Relaxed structures: P6/mmm YCu5(0001) on Fd-3m LaNi2(111)

1 cell of YCu5(0001) on 1 of LaNi2(111), with [2-1-10] along [10-1]; the film is strained by +3.0% and +3.0% in the plane and −2.2% along its normal. The learned potential PET-MAD placed the film on the substrate, for up to three pairs of terminations. DFT then relaxed up to 6 Å on each side of the interface, with the rest of the substrate held and the rest of the film rigid, and the same atoms of each slab alone.

The interface (15 Cu, 6 La, 12 Ni and 3 Y atoms), relaxed in r2SCAN+rVV10:
36
Lattice="5.1454 0 0 -2.5727 4.4561 0 0 0 38.4" pbc="T T F"
La 0.014 0.01 7.535
Ni -1.26 2.237 9.06
Ni 1.276 2.239 9.06
Ni 0.013 4.435 9.062
La -2.566 4.451 10.644
Ni 0.005 2.968 11.154
La 2.575 1.481 11.658
Ni 0 1.485 13.222
Ni -1.286 3.713 13.222
Ni 1.286 3.713 13.222
La 2.581 1.485 14.814
Ni 0.002 0.003 15.277
La -0.001 2.976 15.896
Ni 1.251 0.732 17.357
Ni 3.892 0.731 17.356
Ni 2.57 3.018 17.356
Ni 2.567 1.499 19.212
La -0.011 2.988 19.193
Cu 1.276 0.757 21.133
Cu 3.859 0.756 21.134
Cu 2.566 2.993 21.131
Cu 0 0.015 23.088
Cu 2.568 1.503 23.092
Y -0.004 2.988 23.056
Cu 1.286 0.759 25.05
Cu 3.857 0.76 25.048
Cu 2.572 2.987 25.05
Y -0.001 2.988 26.947
Cu -0.001 0.016 27.019
Cu 2.57 1.503 27.019
Cu 1.285 0.759 28.977
Cu 3.859 0.76 28.976
Cu 2.571 2.987 28.977
Y -0.005 2.987 30.666
Cu -0.005 0.018 30.944
Cu 2.57 1.502 30.943

The strained slab of P6/mmm YCu5(0001) alone (15 Cu and 3 Y atoms), relaxed in r2SCAN+rVV10:
18
Lattice="5.1454 0 0 -2.5727 4.4561 0 0 0 23.04" pbc="T T F"
Cu 1.288 0.765 6.633
Cu 3.86 0.765 6.635
Cu 2.574 2.994 6.633
Y 0.002 2.993 8.392
Cu 0.006 0.02 8.535
Cu 2.571 1.51 8.535
Cu 1.289 0.765 10.484
Cu 3.861 0.765 10.477
Cu 2.575 2.993 10.484
Cu 0.003 0.022 12.447
Cu 2.575 1.509 12.448
Y 0.003 2.993 12.376
Cu 1.29 0.764 14.406
Cu 3.863 0.766 14.405
Cu 2.575 2.992 14.406
Y -0.001 2.993 16.095
Cu 0 0.024 16.373
Cu 2.574 1.507 16.372

The interface (15 Cu, 6 La, 12 Ni and 3 Y atoms), relaxed in r2SCAN+rVV10:
36
Lattice="5.1454 0 0 -2.5727 4.4561 0 0 0 38.4" pbc="T T F"
La 0.014 0.01 7.431
Ni -1.26 2.237 8.956
Ni 1.276 2.239 8.956
Ni 0.013 4.435 8.958
La -2.566 4.451 10.54
Ni 0.005 2.968 11.05
La 2.575 1.481 11.554
Ni 0 1.485 13.118
Ni -1.286 3.713 13.118
Ni 1.286 3.713 13.118
La 2.587 1.494 14.714
Ni 0.017 0.014 15.19
La 0.011 2.987 15.742
Ni 1.243 0.794 17.285
Ni 3.874 0.778 17.251
Ni 2.551 3.026 17.264
La -0.095 3.155 18.915
Ni 2.604 1.527 19.238
Cu 3.286 2.667 21.275
Cu 0.862 4.411 21.281
Y 0.851 1.208 21.594
Cu -0.466 3.501 23.211
Cu 3.381 1.301 23.348
Cu 2.086 3.52 23.271
Cu 3.405 2.817 25.236
Cu 0.801 4.234 25.238
Y 0.825 1.294 25.294
Cu 3.386 1.298 27.202
Cu -0.473 3.528 27.202
Cu 2.1 3.529 27.202
Cu 3.386 2.787 29.142
Cu 0.814 4.271 29.144
Y 0.813 1.302 29.225
Cu 3.383 1.3 31.034
Cu -0.476 3.525 31.035
Cu 2.097 3.527 31.035

The strained slab of P6/mmm YCu5(0001) alone (15 Cu and 3 Y atoms), relaxed in r2SCAN+rVV10:
18
Lattice="5.1454 0 0 -2.5727 4.4561 0 0 0 23.04" pbc="T T F"
Cu 3.42 2.803 6.654
Cu 0.805 4.312 6.655
Y 0.826 1.33 6.827
Cu 3.399 1.329 8.614
Cu -0.46 3.557 8.614
Cu 2.112 3.557 8.604
Y 0.826 1.33 10.575
Cu 3.401 2.813 10.582
Cu 0.824 4.302 10.581
Cu 3.399 1.328 12.54
Cu -0.46 3.558 12.541
Cu 2.113 3.559 12.54
Cu 3.399 2.817 14.481
Cu 0.827 4.301 14.483
Y 0.826 1.331 14.564
Cu 3.396 1.33 16.372
Cu -0.463 3.555 16.373
Cu 2.11 3.557 16.374

The interface (15 Cu, 6 La, 12 Ni and 3 Y atoms), relaxed in r2SCAN+rVV10:
36
Lattice="5.1454 0 0 -2.5727 4.4561 0 0 0 35.84" pbc="T T F"
La 2.577 1.48 6.667
Ni 0.01 2.978 6.744
Ni 0.005 1.422 8.5
Ni -1.337 3.738 8.502
Ni 1.344 3.739 8.505
La 2.579 1.477 9.959
Ni -2.568 4.452 10.593
La 0.004 2.964 11.044
Ni 1.286 0.743 12.625
Ni 3.859 0.743 12.625
Ni 2.573 2.971 12.625
La 0.001 2.974 14.216
Ni 2.597 1.499 14.736
La 0.008 0.011 15.139
Ni 2.749 0.111 16.844
Ni 1.449 2.451 16.8
Ni -1.257 2.349 16.874
La 0.472 0.51 18.102
Cu -0.46 2.982 19.316
Cu 3.194 0.785 19.428
Cu 1.963 2.827 19.447
Cu 3.422 2.298 21.338
Cu 0.77 3.758 21.358
Y 0.802 0.794 21.618
Cu 2.095 3.03 23.35
Cu 3.38 0.797 23.358
Cu -0.488 3.026 23.374
Y 0.804 0.799 25.275
Cu 3.377 2.284 25.347
Cu 0.803 3.771 25.347
Cu 3.377 0.798 27.305
Cu -0.482 3.027 27.305
Cu 2.092 3.028 27.304
Y 0.801 0.799 28.994
Cu 3.374 2.286 29.272
Cu 0.803 3.769 29.271
